Relaxed structures: Fm-3m BaS(100) on P-4m2 CdZnTe2(001) [zincblende (100)]

2 cells of BaS(100) on 2 of CdZnTe2(001), with [010] along [110]; the film is strained by −1.9% and −1.9% in the plane and +0.9% along its normal. The learned potential PET-MAD placed the film on the substrate, for up to three pairs of terminations. DFT then relaxed up to 6 Å on each side of the interface, with the rest of the substrate held and the rest of the film rigid, and the same atoms of each slab alone.

The interface (12 Ba, 8 Cd, 12 S, 16 Te and 8 Zn atoms), relaxed in r2SCAN+rVV10:
56
Lattice="4.4305 4.4305 0 -4.4305 4.4305 0 0 0 56" pbc="T T F"
Zn 2.218 2.222 7.049
Te -2.206 4.206 7.051
Te 2.222 4.668 7.054
Cd -4.42 4.427 8.832
Cd 0.008 4.429 8.835
Te 0.008 2.212 10.576
Te -0.007 6.645 10.578
Zn -2.215 2.215 12.027
Zn 2.215 2.215 12.027
Te -2.215 4.431 13.489
Te 2.215 4.431 13.489
Cd 0 0 15.217
Cd 0 4.431 15.217
Te 0 2.215 16.944
Te 0 6.646 16.944
Zn -2.215 2.215 18.407
Zn 2.215 2.215 18.407
Te -2.215 4.431 19.87
Te 2.215 4.431 19.87
Cd 0 0 21.598
Cd 0 4.431 21.598
Te 0 2.215 23.325
Te 0 6.646 23.325
Zn -2.215 2.215 24.788
Zn 2.215 2.215 24.788
Te -2.213 4.428 26.239
Te 2.216 4.432 26.239
Cd 0.001 4.423 27.955
Cd 0.002 8.854 27.953
Te 0.167 2.208 29.71
Te -0.172 6.64 29.708
Zn 2.212 6.635 30.599
Ba -0.003 4.412 32.853
S 2.212 6.628 32.919
Ba -0.004 8.843 32.85
S -2.218 6.626 33.138
S -0.004 4.41 36.084
S -0.004 8.841 36.084
Ba -2.219 6.625 36.154
Ba 2.212 6.625 36.158
Ba -0.004 4.408 39.349
S -2.219 6.623 39.349
S 2.211 6.623 39.349
Ba -0.004 8.839 39.349
S -0.004 4.408 42.572
Ba -2.219 6.623 42.572
Ba 2.211 6.623 42.572
S -0.004 8.839 42.572
Ba 0 4.413 45.799
S -2.216 6.63 45.809
S 2.214 6.63 45.809
Ba 0 8.843 45.799
S -0.001 4.41 48.954
Ba -2.215 6.624 48.971
Ba 2.215 6.624 48.971
S -0.001 8.841 48.954

The strained slab of Fm-3m BaS(100) alone (12 Ba and 12 S atoms), relaxed in r2SCAN+rVV10:
24
Lattice="4.4305 4.4305 0 -4.4305 4.4305 0 0 0 30.24" pbc="T T F"
Ba 0.001 4.406 7.112
S -2.215 6.624 7.124
S 2.215 6.624 7.129
Ba 0.001 8.837 7.108
S -0.005 4.408 10.274
Ba -2.22 6.621 10.278
Ba 2.21 6.621 10.28
S -0.005 8.839 10.272
Ba -0.005 4.404 13.509
S -2.22 6.619 13.509
S 2.21 6.619 13.509
Ba -0.005 8.835 13.509
S -0.005 4.404 16.733
Ba -2.22 6.619 16.733
Ba 2.21 6.619 16.733
S -0.005 8.835 16.733
Ba -0.001 4.409 19.96
S -2.217 6.626 19.969
S 2.213 6.626 19.969
Ba -0.001 8.839 19.96
S -0.002 4.406 23.114
Ba -2.216 6.62 23.132
Ba 2.214 6.62 23.132
S -0.002 8.837 23.114
